Crystal record: Cr6InP (Pm-3)

Cr6InP was built from Cr6AlP (Pm-3; itself a constructed crystal) by replacing Al by In. Relaxed with r2SCAN (VASP) in place of r2SCAN (our DFT code), this cell has a mean distance to the nearest neighbour of 2.08 Å in place of 2.14 Å, so its geometry is uncertain.

Structure relaxed by r2SCAN in our DFT code. Relaxed separately: the hybrid HSE06 (our DFT code) and PBEsol (our DFT code).

Computing times, on virtual CPUs of a shared AMD EPYC server
Method | k-points | One run
r2SCAN (our DFT code) | 9×9×9 | 30 s on 1 CPU
r2SCAN (VASP) | 9×9×9 | not given
PBEsol (our DFT code) | 9×9×9 | 20 s on 1 CPU
MS1 (VASP) | 9×9×9 | not given
r2SCAN+rVV10 (VASP) | 9×9×9 | not given
HSEsol (our DFT code) | 7×7×7 | 28 s on 4 CPUs
HSE06 (our DFT code) | 7×7×7 | 28 s on 4 CPUs
RPA@r2SCAN (VASP) | n/a | not given
PBEsol+DMFT (w2dynamics) | 12×12×12 | not given
One run is the wall time to compute the 8-atom cell from scratch, at fixed geometry with those k-points, plus any analysis of its bands, orbitals and charges, which differs between methods. The RPA's time for a cell covers about twenty starts of its program, on the primitive cell and several k-meshes, which count as one run. DMFT's k-points and times are for primitive cells, which can have fewer atoms, and one run covers its bands and all the iterations of its loop.

The properties listed below are for a state with no moment on Cr. The formation energy's elemental references include orthorhombic P. HSE06 tends to make a metal's bands too wide and its moments too large, so a GGA is often nearer to measurement. The density of states is a broadened average over interpolated bands, and can be 20% or more from the value at the Fermi level itself.

Formation energy (eV/atom): r2SCAN gives 0.247, HSE06 gives 0.860, PBEsol gives 0.001
Volume per atom (Å³): r2SCAN gives 12.32, HSE06 gives 12.23, PBEsol gives 12.14
Bulk modulus (GPa): r2SCAN gives 200, HSE06 gives 186, PBEsol gives 208
Density of states at E_F (states/eV per atom): r2SCAN gives 0.70, HSE06 gives 0.41, PBEsol gives 0.72
Shear modulus (GPa): r2SCAN gives 106, HSE06 gives 96, PBEsol gives 108
Debye temperature from elasticity (K): r2SCAN gives 532, HSE06 gives 506, PBEsol gives 535

It has no band gap in r2SCAN, and the states at the Fermi level are mainly Cr d. It has none in HSEsol or HSE06 either. In VASP, r2SCAN gives a density of states at E_F of 0.63 states/eV per atom. The machine-learned potential SevenNet-l3i5 disagrees on the bulk modulus, giving 307 GPa. Dynamical mean-field theory (PBEsol+DMFT in w2dynamics; U = 4.5 eV and J = 0.7 eV on Cr d; a static U of 2 eV on P p) describes the paramagnet at 600 K. Such results depend on U and J, and some true Mott insulators stay metals. The paramagnet is a Fermi liquid. It has a mass enhancement of 1.3 and no large unscreened d moment.

At 0 K, PBEsol finds no imaginary vibration at the zone centre. In r2SCAN it is unstable against its elements. The RPA's numerical error is about 5 meV per atom in a crystal with a clear gap and 15 in one without, or at times three times that, so it doesn't resolve smaller differences. Its formation energies count from magnetic elements whose own energies can be 0.1 to 0.2 eV per atom off. In RPA@r2SCAN (VASP), at the r2SCAN geometry, this crystal's formation energy from the elements is 0.062 eV/atom.

{"space_group": "Pm-3 (No. 200)", "abc_angstrom": [4.619, 4.619, 4.619], "angles": [90, 90, 90], "sites": [["In", "1a", 0, 0, 0], ["P", "1b", 0.5, 0.5, 0.5], ["Cr", "6f", 0, 0.5, 0.2849]]}